Relaxed structures from a DFT study of the Si vacancy on Rh-terminated Pnma Rh2Si(100)

They can include metastable forms and reference structures, such as a clean host or a free molecule. Learned potentials proposed many of the starting structures, and made any amorphous part.

A slab (Rh78Si47), relaxed in r2SCAN with the first 54 atoms held:
125
Lattice="11.768 -7.3621 0 11.768 7.3621 0 0 0 24" pbc="T T F"
Si 2.942 -0.783 6.5
Si 6.865 -0.783 6.5
Si 10.787 -0.783 6.5
Si 14.71 -0.783 6.5
Si 18.633 -0.783 6.5
Si 10.787 6.579 6.5
Si 8.826 -4.464 6.789
Si 12.749 -4.464 6.789
Si 4.903 2.898 6.789
Si 8.826 2.898 6.789
Si 12.749 2.898 6.789
Si 16.671 2.898 6.789
Rh 0.981 0.515 7.143
Rh 4.903 0.515 7.143
Rh 8.826 0.515 7.143
Rh 12.749 0.515 7.143
Rh 16.671 0.515 7.143
Rh 20.594 0.515 7.143
Rh 4.903 -2.239 7.865
Rh 8.826 -2.239 7.865
Rh 12.749 -2.239 7.865
Rh 16.671 -2.239 7.865
Rh 8.826 5.123 7.865
Rh 12.749 5.123 7.865
Rh 10.787 -5.123 8.154
Rh 14.71 -5.123 8.154
Rh 6.865 2.239 8.154
Rh 10.787 2.239 8.154
Rh 14.71 2.239 8.154
Rh 18.633 2.239 8.154
Rh 2.942 -0.515 8.875
Rh 6.865 -0.515 8.875
Rh 10.787 -0.515 8.875
Rh 14.71 -0.515 8.875
Rh 18.633 -0.515 8.875
Rh 22.555 -0.515 8.875
Si 6.865 -2.898 9.23
Si 10.787 -2.898 9.23
Si 14.71 -2.898 9.23
Si 18.633 -2.898 9.23
Si 10.787 4.464 9.23
Si 14.71 4.464 9.23
Si 12.749 -6.579 9.519
Si 4.903 0.783 9.519
Si 8.826 0.783 9.519
Si 12.749 0.783 9.519
Si 16.671 0.783 9.519
Si 20.594 0.783 9.519
Rh 8.826 -4.196 9.873
Rh 12.749 -4.196 9.873
Rh 16.671 -4.196 9.873
Rh 8.826 3.166 9.873
Rh 12.749 3.166 9.873
Rh 16.671 3.166 9.873
Rh 8.831 -1.456 10.556
Rh 20.589 -1.456 10.556
Rh 4.9 -1.425 10.582
Rh 12.746 -1.446 10.563
Rh 16.674 -1.446 10.563
Rh 12.752 5.937 10.581
Rh 2.942 1.389 10.823
Rh 10.806 -5.926 10.874
Rh 6.846 1.436 10.873
Rh 10.783 1.449 10.863
Rh 18.637 1.449 10.863
Rh 14.71 1.462 10.866
Rh 6.863 -3.161 11.631
Rh 10.799 -3.162 11.623
Rh 14.71 -3.135 11.627
Rh 6.853 4.199 11.623
Rh 10.789 4.2 11.631
Rh 14.71 4.233 11.639
Si 6.874 -0.795 11.953
Si 10.784 -0.796 11.994
Si 14.71 -0.768 11.965
Si 18.636 -0.796 11.993
Si 2.943 -0.747 11.988
Si 10.777 6.567 11.953
Si 12.75 2.929 12.245
Si 16.67 2.929 12.246
Si 12.732 -4.473 12.281
Si 8.846 -4.441 12.255
Si 4.918 2.889 12.284
Si 8.807 2.921 12.255
Rh 8.834 0.515 12.502
Rh 12.742 0.523 12.503
Rh 16.678 0.523 12.502
Rh 20.586 0.515 12.502
Rh 0.94 0.44 12.645
Rh 4.944 0.442 12.645
Rh 14.707 -5.263 13.346
Rh 8.839 -2.188 13.299
Rh 12.726 -2.181 13.33
Rh 16.694 -2.18 13.331
Rh 8.813 5.174 13.299
Rh 4.9 -2.195 13.362
Rh 12.751 5.166 13.363
Rh 10.79 -5.187 13.599
Rh 6.864 2.175 13.599
Rh 10.776 2.196 13.623
Rh 14.71 2.211 13.615
Rh 18.644 2.196 13.623
Rh 6.926 -0.515 14.292
Rh 22.495 -0.515 14.292
Rh 14.71 -0.434 14.338
Rh 2.941 -0.527 14.366
Rh 10.773 -0.456 14.366
Rh 18.648 -0.455 14.366
Si 10.789 -2.97 14.483
Si 18.632 -2.97 14.483
Si 14.711 -2.87 14.47
Si 6.868 -2.944 14.555
Si 10.784 4.418 14.556
Si 14.71 4.407 14.612
Si 8.801 0.994 14.786
Si 12.735 0.978 14.777
Si 16.685 0.978 14.777
Si 20.62 0.993 14.786
Rh 16.423 -4.274 15.144
Rh 12.998 -4.268 15.151
Rh 8.846 -4.096 15.275
Rh 12.74 3.238 15.299
Rh 16.68 3.238 15.299
Rh 8.807 3.266 15.276
Si 2.94 1.523 15.575

A slab (Rh78Si47), relaxed in r2SCAN with the first 54 atoms held:
125
Lattice="11.768 -7.3621 0 11.768 7.3621 0 0 0 24" pbc="T T F"
Si 2.942 -0.783 6.5
Si 6.865 -0.783 6.5
Si 10.787 -0.783 6.5
Si 14.71 -0.783 6.5
Si 18.633 -0.783 6.5
Si 10.787 6.579 6.5
Si 8.826 -4.464 6.789
Si 12.749 -4.464 6.789
Si 4.903 2.898 6.789
Si 8.826 2.898 6.789
Si 12.749 2.898 6.789
Si 16.671 2.898 6.789
Rh 0.981 0.515 7.143
Rh 4.903 0.515 7.143
Rh 8.826 0.515 7.143
Rh 12.749 0.515 7.143
Rh 16.671 0.515 7.143
Rh 20.594 0.515 7.143
Rh 4.903 -2.239 7.865
Rh 8.826 -2.239 7.865
Rh 12.749 -2.239 7.865
Rh 16.671 -2.239 7.865
Rh 8.826 5.123 7.865
Rh 12.749 5.123 7.865
Rh 10.787 -5.123 8.154
Rh 14.71 -5.123 8.154
Rh 6.865 2.239 8.154
Rh 10.787 2.239 8.154
Rh 14.71 2.239 8.154
Rh 18.633 2.239 8.154
Rh 2.942 -0.515 8.875
Rh 6.865 -0.515 8.875
Rh 10.787 -0.515 8.875
Rh 14.71 -0.515 8.875
Rh 18.633 -0.515 8.875
Rh 22.555 -0.515 8.875
Si 6.865 -2.898 9.23
Si 10.787 -2.898 9.23
Si 14.71 -2.898 9.23
Si 18.633 -2.898 9.23
Si 10.787 4.464 9.23
Si 14.71 4.464 9.23
Si 12.749 -6.579 9.519
Si 4.903 0.783 9.519
Si 8.826 0.783 9.519
Si 12.749 0.783 9.519
Si 16.671 0.783 9.519
Si 20.594 0.783 9.519
Rh 8.826 -4.196 9.873
Rh 12.749 -4.196 9.873
Rh 16.671 -4.196 9.873
Rh 8.826 3.166 9.873
Rh 12.749 3.166 9.873
Rh 16.671 3.166 9.873
Rh 12.749 -1.444 10.546
Rh 16.671 -1.444 10.546
Rh 4.91 -1.45 10.554
Rh 8.841 -1.452 10.559
Rh 20.578 -1.453 10.559
Rh 12.742 5.911 10.554
Rh 2.942 1.462 10.843
Rh 10.773 -5.91 10.854
Rh 10.792 1.444 10.864
Rh 14.71 1.437 10.861
Rh 18.628 1.444 10.865
Rh 6.879 1.452 10.854
Rh 6.869 -3.155 11.631
Rh 10.799 -3.175 11.621
Rh 14.71 -3.153 11.622
Rh 6.853 4.187 11.621
Rh 10.783 4.207 11.631
Rh 14.71 4.233 11.628
Si 2.942 -0.766 11.946
Si 6.876 -0.79 11.974
Si 10.822 -0.82 12.036
Si 18.597 -0.821 12.037
Si 10.775 6.572 11.973
Si 14.71 -0.832 12.076
Si 8.818 -4.446 12.232
Si 8.834 2.916 12.232
Si 12.749 2.958 12.25
Si 16.671 2.958 12.25
Si 12.772 -4.359 12.375
Si 4.88 3.002 12.374
Rh 0.969 0.539 12.471
Rh 4.915 0.539 12.472
Rh 8.842 0.503 12.5
Rh 12.758 0.541 12.506
Rh 16.662 0.54 12.506
Rh 20.577 0.502 12.5
Rh 4.916 -2.155 13.322
Rh 8.843 -2.19 13.316
Rh 12.728 -2.095 13.276
Rh 16.691 -2.097 13.276
Rh 8.809 5.171 13.316
Rh 12.737 5.206 13.321
Rh 10.725 -5.189 13.593
Rh 14.71 -5.205 13.572
Rh 6.926 2.172 13.593
Rh 10.791 2.205 13.624
Rh 14.71 2.234 13.578
Rh 18.629 2.204 13.624
Rh 6.895 -0.462 14.349
Rh 22.526 -0.462 14.347
Rh 2.942 -0.443 14.311
Rh 10.785 -0.429 14.396
Rh 18.635 -0.43 14.396
Rh 14.709 -0.335 14.395
Si 6.868 -2.932 14.53
Si 10.799 -2.916 14.513
Si 18.621 -2.917 14.512
Si 10.784 4.431 14.532
Si 14.71 4.443 14.512
Si 12.721 -6.445 14.762
Si 4.931 0.918 14.762
Si 8.839 1.012 14.78
Si 12.745 0.994 14.795
Si 16.675 0.994 14.795
Si 20.581 1.012 14.779
Rh 12.737 -4.165 15.062
Rh 16.682 -4.166 15.064
Rh 8.832 -4.082 15.287
Rh 8.82 3.28 15.287
Rh 12.756 3.27 15.269
Rh 16.664 3.27 15.27

A slab (Rh78Si47), relaxed in r2SCAN with the first 54 atoms held:
125
Lattice="11.768 -7.3621 0 11.768 7.3621 0 0 0 24" pbc="T T F"
Si 2.942 -0.783 6.5
Si 6.865 -0.783 6.5
Si 10.787 -0.783 6.5
Si 14.71 -0.783 6.5
Si 18.633 -0.783 6.5
Si 10.787 6.579 6.5
Si 8.826 -4.464 6.789
Si 12.749 -4.464 6.789
Si 4.903 2.898 6.789
Si 8.826 2.898 6.789
Si 12.749 2.898 6.789
Si 16.671 2.898 6.789
Rh 0.981 0.515 7.143
Rh 4.903 0.515 7.143
Rh 8.826 0.515 7.143
Rh 12.749 0.515 7.143
Rh 16.671 0.515 7.143
Rh 20.594 0.515 7.143
Rh 4.903 -2.239 7.865
Rh 8.826 -2.239 7.865
Rh 12.749 -2.239 7.865
Rh 16.671 -2.239 7.865
Rh 8.826 5.123 7.865
Rh 12.749 5.123 7.865
Rh 10.787 -5.123 8.154
Rh 14.71 -5.123 8.154
Rh 6.865 2.239 8.154
Rh 10.787 2.239 8.154
Rh 14.71 2.239 8.154
Rh 18.633 2.239 8.154
Rh 2.942 -0.515 8.875
Rh 6.865 -0.515 8.875
Rh 10.787 -0.515 8.875
Rh 14.71 -0.515 8.875
Rh 18.633 -0.515 8.875
Rh 22.555 -0.515 8.875
Si 6.865 -2.898 9.23
Si 10.787 -2.898 9.23
Si 14.71 -2.898 9.23
Si 18.633 -2.898 9.23
Si 10.787 4.464 9.23
Si 14.71 4.464 9.23
Si 12.749 -6.579 9.519
Si 4.903 0.783 9.519
Si 8.826 0.783 9.519
Si 12.749 0.783 9.519
Si 16.671 0.783 9.519
Si 20.594 0.783 9.519
Rh 8.826 -4.196 9.873
Rh 12.749 -4.196 9.873
Rh 16.671 -4.196 9.873
Rh 8.826 3.166 9.873
Rh 12.749 3.166 9.873
Rh 16.671 3.166 9.873
Rh 4.914 -1.453 10.535
Rh 12.744 -1.464 10.557
Rh 16.663 -1.451 10.565
Rh 20.6 -1.458 10.555
Rh 8.82 -1.449 10.571
Rh 12.753 6.013 10.591
Rh 10.849 -5.965 10.936
Rh 2.881 1.395 10.927
Rh 6.886 1.442 10.86
Rh 18.634 1.443 10.857
Rh 10.773 1.453 10.868
Rh 14.705 1.46 10.855
Rh 6.847 -3.185 11.623
Rh 10.804 -3.181 11.637
Rh 14.688 -3.169 11.645
Rh 6.88 4.206 11.625
Rh 10.782 4.211 11.607
Rh 14.726 4.222 11.604
Si 6.869 -0.831 12.039
Si 10.769 -0.8 11.976
Si 14.711 -0.782 11.951
Si 18.609 -0.8 11.985
Si 2.893 -0.797 12.094
Si 10.873 6.578 12.078
Si 8.795 -4.468 12.198
Si 4.944 2.943 12.21
Si 8.837 2.905 12.221
Si 12.748 -4.462 12.296
Si 12.761 2.949 12.273
Si 16.632 2.992 12.379
Rh 20.589 0.436 12.492
Rh 4.926 0.493 12.469
Rh 8.829 0.521 12.53
Rh 12.732 0.513 12.485
Rh 16.662 0.55 12.496
Rh 12.766 -6.705 12.974
Rh 12.763 5.221 13.156
Rh 8.821 -2.202 13.309
Rh 16.67 -2.174 13.318
Rh 4.939 -2.099 13.267
Rh 12.738 -2.126 13.306
Rh 8.827 5.13 13.353
Rh 10.559 -5.211 13.603
Rh 14.939 -5.196 13.582
Rh 6.86 2.203 13.619
Rh 14.618 2.188 13.618
Rh 18.688 2.153 13.594
Rh 10.794 2.213 13.673
Rh 14.694 -0.437 14.316
Rh 3.042 -0.47 14.43
Rh 10.781 -0.457 14.352
Rh 18.633 -0.473 14.365
Rh 6.887 -0.436 14.405
Si 10.773 -2.968 14.492
Si 14.713 -2.961 14.473
Si 6.848 -2.924 14.496
Si 18.621 -2.932 14.547
Rh 22.523 -0.552 14.456
Rh 12.745 -4.378 14.745
Si 10.704 4.401 14.654
Si 16.677 0.91 14.78
Si 4.961 1.015 14.803
Si 8.831 0.986 14.803
Si 12.733 1.042 14.753
Si 20.565 0.999 14.809
Rh 16.658 3.189 15.038
Rh 12.759 3.519 15.215
Rh 8.774 -4.062 15.32
Rh 16.703 -4.061 15.329
Rh 8.772 3.233 15.349
Si 12.831 5.981 15.312

A slab (Rh78Si47), relaxed in r2SCAN with the first 54 atoms held:
125
Lattice="11.768 -7.3621 0 11.768 7.3621 0 0 0 24" pbc="T T F"
Si 2.942 -0.783 6.5
Si 6.865 -0.783 6.5
Si 10.787 -0.783 6.5
Si 14.71 -0.783 6.5
Si 18.633 -0.783 6.5
Si 10.787 6.579 6.5
Si 8.826 -4.464 6.789
Si 12.749 -4.464 6.789
Si 4.903 2.898 6.789
Si 8.826 2.898 6.789
Si 12.749 2.898 6.789
Si 16.671 2.898 6.789
Rh 0.981 0.515 7.143
Rh 4.903 0.515 7.143
Rh 8.826 0.515 7.143
Rh 12.749 0.515 7.143
Rh 16.671 0.515 7.143
Rh 20.594 0.515 7.143
Rh 4.903 -2.239 7.865
Rh 8.826 -2.239 7.865
Rh 12.749 -2.239 7.865
Rh 16.671 -2.239 7.865
Rh 8.826 5.123 7.865
Rh 12.749 5.123 7.865
Rh 10.787 -5.123 8.154
Rh 14.71 -5.123 8.154
Rh 6.865 2.239 8.154
Rh 10.787 2.239 8.154
Rh 14.71 2.239 8.154
Rh 18.633 2.239 8.154
Rh 2.942 -0.515 8.875
Rh 6.865 -0.515 8.875
Rh 10.787 -0.515 8.875
Rh 14.71 -0.515 8.875
Rh 18.633 -0.515 8.875
Rh 22.555 -0.515 8.875
Si 6.865 -2.898 9.23
Si 10.787 -2.898 9.23
Si 14.71 -2.898 9.23
Si 18.633 -2.898 9.23
Si 10.787 4.464 9.23
Si 14.71 4.464 9.23
Si 12.749 -6.579 9.519
Si 4.903 0.783 9.519
Si 8.826 0.783 9.519
Si 12.749 0.783 9.519
Si 16.671 0.783 9.519
Si 20.594 0.783 9.519
Rh 8.826 -4.196 9.873
Rh 12.749 -4.196 9.873
Rh 16.671 -4.196 9.873
Rh 8.826 3.166 9.873
Rh 12.749 3.166 9.873
Rh 16.671 3.166 9.873
Rh 8.822 -1.459 10.558
Rh 12.745 -1.452 10.556
Rh 16.668 -1.459 10.562
Rh 20.596 -1.454 10.556
Rh 4.908 -1.404 10.598
Rh 12.752 5.925 10.574
Rh 10.804 -5.923 10.87
Rh 2.973 1.431 10.904
Rh 6.821 1.426 10.895
Rh 18.625 1.449 10.867
Rh 10.777 1.45 10.859
Rh 14.719 1.45 10.868
Rh 6.857 -3.16 11.629
Rh 10.791 -3.176 11.623
Rh 14.715 -3.149 11.634
Rh 6.847 4.206 11.618
Rh 10.797 4.202 11.629
Rh 14.716 4.215 11.627
Si 2.959 -0.772 11.977
Si 6.847 -0.789 11.991
Si 10.769 -0.796 11.986
Si 14.704 -0.786 11.974
Si 18.636 -0.803 11.98
Si 10.808 6.575 11.989
Si 8.818 -4.444 12.237
Si 4.905 2.828 12.236
Si 8.802 2.908 12.243
Si 16.668 2.875 12.223
Si 12.772 -4.441 12.284
Si 12.756 2.941 12.255
Rh 8.823 0.506 12.5
Rh 12.74 0.532 12.493
Rh 16.676 0.47 12.513
Rh 20.592 0.514 12.49
Rh 0.996 0.517 12.566
Rh 4.902 0.467 12.739
Rh 4.902 -2.225 13.333
Rh 8.834 -2.197 13.305
Rh 12.692 -2.129 13.283
Rh 8.85 5.177 13.287
Rh 12.758 5.179 13.332
Rh 16.69 -2.34 13.44
Rh 10.764 -5.175 13.623
Rh 14.75 -5.118 13.593
Rh 6.887 2.237 13.608
Rh 10.774 2.193 13.606
Rh 14.719 2.185 13.616
Rh 18.629 2.187 13.622
Rh 6.916 -0.508 14.32
Rh 14.703 -0.467 14.344
Si 14.647 -2.892 14.433
Rh 2.99 -0.595 14.365
Rh 18.641 -0.477 14.352
Rh 22.5 -0.478 14.374
Rh 10.755 -0.434 14.366
Si 10.762 -2.923 14.52
Si 18.721 -2.926 14.486
Si 10.809 4.417 14.519
Si 6.861 -2.939 14.552
Si 14.722 4.386 14.586
Si 8.776 1.017 14.785
Si 12.736 0.969 14.77
Si 16.676 0.956 14.783
Si 20.567 1.012 14.767
Si 12.591 -6.461 14.861
Rh 12.776 -4.082 15.171
Rh 8.812 -4.088 15.295
Rh 12.748 3.232 15.279
Rh 16.681 3.224 15.297
Rh 8.849 3.285 15.285
Rh 2.646 1.328 16.024

A slab (Rh78Si47), relaxed in r2SCAN with the first 54 atoms held:
125
Lattice="11.768 -7.3621 0 11.768 7.3621 0 0 0 24" pbc="T T F"
Si 2.942 -0.783 6.5
Si 6.865 -0.783 6.5
Si 10.787 -0.783 6.5
Si 14.71 -0.783 6.5
Si 18.633 -0.783 6.5
Si 10.787 6.579 6.5
Si 8.826 -4.464 6.789
Si 12.749 -4.464 6.789
Si 4.903 2.898 6.789
Si 8.826 2.898 6.789
Si 12.749 2.898 6.789
Si 16.671 2.898 6.789
Rh 0.981 0.515 7.143
Rh 4.903 0.515 7.143
Rh 8.826 0.515 7.143
Rh 12.749 0.515 7.143
Rh 16.671 0.515 7.143
Rh 20.594 0.515 7.143
Rh 4.903 -2.239 7.865
Rh 8.826 -2.239 7.865
Rh 12.749 -2.239 7.865
Rh 16.671 -2.239 7.865
Rh 8.826 5.123 7.865
Rh 12.749 5.123 7.865
Rh 10.787 -5.123 8.154
Rh 14.71 -5.123 8.154
Rh 6.865 2.239 8.154
Rh 10.787 2.239 8.154
Rh 14.71 2.239 8.154
Rh 18.633 2.239 8.154
Rh 2.942 -0.515 8.875
Rh 6.865 -0.515 8.875
Rh 10.787 -0.515 8.875
Rh 14.71 -0.515 8.875
Rh 18.633 -0.515 8.875
Rh 22.555 -0.515 8.875
Si 6.865 -2.898 9.23
Si 10.787 -2.898 9.23
Si 14.71 -2.898 9.23
Si 18.633 -2.898 9.23
Si 10.787 4.464 9.23
Si 14.71 4.464 9.23
Si 12.749 -6.579 9.519
Si 4.903 0.783 9.519
Si 8.826 0.783 9.519
Si 12.749 0.783 9.519
Si 16.671 0.783 9.519
Si 20.594 0.783 9.519
Rh 8.826 -4.196 9.873
Rh 12.749 -4.196 9.873
Rh 16.671 -4.196 9.873
Rh 8.826 3.166 9.873
Rh 12.749 3.166 9.873
Rh 16.671 3.166 9.873
Rh 16.679 -1.453 10.573
Rh 20.579 -1.451 10.556
Rh 4.911 -1.445 10.564
Rh 8.83 -1.439 10.573
Rh 12.745 -1.435 10.55
Rh 12.745 5.929 10.573
Rh 10.794 -5.917 10.868
Rh 6.861 1.442 10.88
Rh 10.775 1.446 10.87
Rh 14.717 1.429 10.871
Rh 18.621 1.437 10.869
Rh 2.948 1.459 10.858
Rh 6.874 -3.17 11.613
Rh 10.796 -3.164 11.619
Rh 14.694 -3.132 11.616
Rh 6.901 4.154 11.639
Rh 10.778 4.21 11.611
Rh 14.714 4.222 11.625
Si 2.932 -0.774 11.932
Si 6.873 -0.808 12.012
Si 10.776 -0.799 12.04
Si 10.814 6.586 12.001
Si 14.705 -0.821 12.084
Si 18.605 -0.845 12.052
Si 8.822 -4.447 12.234
Si 16.675 2.908 12.231
Si 4.891 2.95 12.229
Si 12.743 2.956 12.246
Si 8.825 2.91 12.262
Si 12.777 -4.356 12.379
Rh 4.909 0.49 12.521
Rh 8.805 0.543 12.538
Rh 12.739 0.549 12.507
Rh 16.67 0.497 12.528
Rh 20.584 0.499 12.492
Rh 0.992 0.564 12.555
Rh 4.946 -2.221 13.315
Rh 8.816 -2.187 13.314
Rh 16.717 -2.231 13.332
Rh 12.696 -2.07 13.273
Rh 8.867 5.207 13.297
Rh 12.719 5.176 13.317
Rh 14.813 -5.138 13.514
Rh 10.695 -5.182 13.59
Rh 10.783 2.225 13.631
Rh 14.714 2.217 13.574
Rh 18.63 2.207 13.632
Rh 6.634 2.252 13.805
Rh 2.957 -0.57 14.291
Rh 6.876 -0.448 14.396
Rh 10.736 -0.411 14.392
Rh 14.689 -0.352 14.399
Rh 18.646 -0.433 14.405
Rh 22.549 -0.438 14.385
Si 10.788 -2.902 14.51
Si 18.689 -2.858 14.464
Si 14.719 4.404 14.529
Si 6.866 -2.932 14.562
Si 10.81 4.447 14.56
Si 12.724 0.968 14.798
Si 16.67 0.967 14.806
Si 20.579 1.031 14.772
Si 8.758 1.088 14.782
Si 12.791 -6.568 14.904
Rh 12.78 -4.22 14.939
Si 4.868 0.845 14.856
Rh 8.83 -4.062 15.306
Rh 12.765 3.244 15.281
Rh 16.663 3.238 15.293
Rh 8.815 3.339 15.272
Rh 2.981 1.613 15.984

A slab (Rh78Si47), relaxed in r2SCAN with the first 54 atoms held:
125
Lattice="11.768 -7.3621 0 11.768 7.3621 0 0 0 24" pbc="T T F"
Si 2.942 -0.783 6.5
Si 6.865 -0.783 6.5
Si 10.787 -0.783 6.5
Si 14.71 -0.783 6.5
Si 18.633 -0.783 6.5
Si 10.787 6.579 6.5
Si 8.826 -4.464 6.789
Si 12.749 -4.464 6.789
Si 4.903 2.898 6.789
Si 8.826 2.898 6.789
Si 12.749 2.898 6.789
Si 16.671 2.898 6.789
Rh 0.981 0.515 7.143
Rh 4.903 0.515 7.143
Rh 8.826 0.515 7.143
Rh 12.749 0.515 7.143
Rh 16.671 0.515 7.143
Rh 20.594 0.515 7.143
Rh 4.903 -2.239 7.865
Rh 8.826 -2.239 7.865
Rh 12.749 -2.239 7.865
Rh 16.671 -2.239 7.865
Rh 8.826 5.123 7.865
Rh 12.749 5.123 7.865
Rh 10.787 -5.123 8.154
Rh 14.71 -5.123 8.154
Rh 6.865 2.239 8.154
Rh 10.787 2.239 8.154
Rh 14.71 2.239 8.154
Rh 18.633 2.239 8.154
Rh 2.942 -0.515 8.875
Rh 6.865 -0.515 8.875
Rh 10.787 -0.515 8.875
Rh 14.71 -0.515 8.875
Rh 18.633 -0.515 8.875
Rh 22.555 -0.515 8.875
Si 6.865 -2.898 9.23
Si 10.787 -2.898 9.23
Si 14.71 -2.898 9.23
Si 18.633 -2.898 9.23
Si 10.787 4.464 9.23
Si 14.71 4.464 9.23
Si 12.749 -6.579 9.519
Si 4.903 0.783 9.519
Si 8.826 0.783 9.519
Si 12.749 0.783 9.519
Si 16.671 0.783 9.519
Si 20.594 0.783 9.519
Rh 8.826 -4.196 9.873
Rh 12.749 -4.196 9.873
Rh 16.671 -4.196 9.873
Rh 8.826 3.166 9.873
Rh 12.749 3.166 9.873
Rh 16.671 3.166 9.873
Rh 4.9 -1.457 10.549
Rh 8.843 -1.454 10.565
Rh 20.589 -1.456 10.551
Rh 12.751 -1.445 10.562
Rh 16.672 -1.437 10.564
Rh 12.75 5.995 10.628
Rh 2.901 1.411 10.828
Rh 10.805 -5.932 10.888
Rh 10.798 1.447 10.867
Rh 14.709 1.436 10.872
Rh 18.617 1.44 10.869
Rh 6.885 1.451 10.857
Rh 6.845 -3.159 11.632
Rh 10.809 -3.187 11.608
Rh 14.698 -3.14 11.611
Rh 6.876 4.194 11.61
Rh 10.799 4.221 11.637
Rh 14.706 4.264 11.641
Si 6.903 -0.8 11.969
Si 10.815 -0.83 12.038
Si 10.796 6.596 11.973
Si 14.708 -0.83 12.092
Si 18.58 -0.835 12.058
Si 2.887 -0.726 12.063
Si 8.784 -4.456 12.2
Si 8.842 2.91 12.237
Si 12.758 2.95 12.239
Si 12.768 -4.431 12.332
Si 4.942 2.999 12.285
Si 16.652 2.952 12.255
Rh 4.942 0.492 12.45
Rh 8.858 0.511 12.505
Rh 12.75 0.525 12.528
Rh 16.657 0.526 12.529
Rh 20.546 0.469 12.488
Rh 0.928 0.558 12.781
Rh 8.849 -2.224 13.304
Rh 16.696 -2.178 13.335
Rh 12.714 -2.142 13.299
Rh 8.799 5.157 13.309
Rh 14.829 -5.211 13.374
Rh 4.91 -2.147 13.354
Rh 12.754 5.213 13.379
Rh 10.572 -5.187 13.575
Rh 6.895 2.192 13.624
Rh 10.803 2.22 13.636
Rh 14.699 2.245 13.582
Rh 18.625 2.198 13.634
Rh 22.445 -0.505 14.3
Rh 6.96 -0.486 14.359
Rh 3.031 -0.405 14.447
Rh 10.784 -0.437 14.395
Rh 18.632 -0.446 14.416
Rh 14.702 -0.338 14.404
Si 6.861 -2.943 14.545
Si 10.776 -2.926 14.548
Si 18.624 -2.926 14.537
Si 10.79 4.441 14.579
Si 14.707 4.45 14.562
Rh 12.714 -4.406 14.776
Si 5.055 0.835 14.774
Si 8.862 1.036 14.78
Si 12.74 0.992 14.812
Si 16.671 0.978 14.811
Si 20.558 1.028 14.79
Rh 16.556 -4.293 15.195
Rh 8.796 -4.057 15.344
Rh 8.826 3.296 15.306
Rh 12.757 3.265 15.305
Rh 16.655 3.255 15.284
Si 14.584 -5.571 15.631
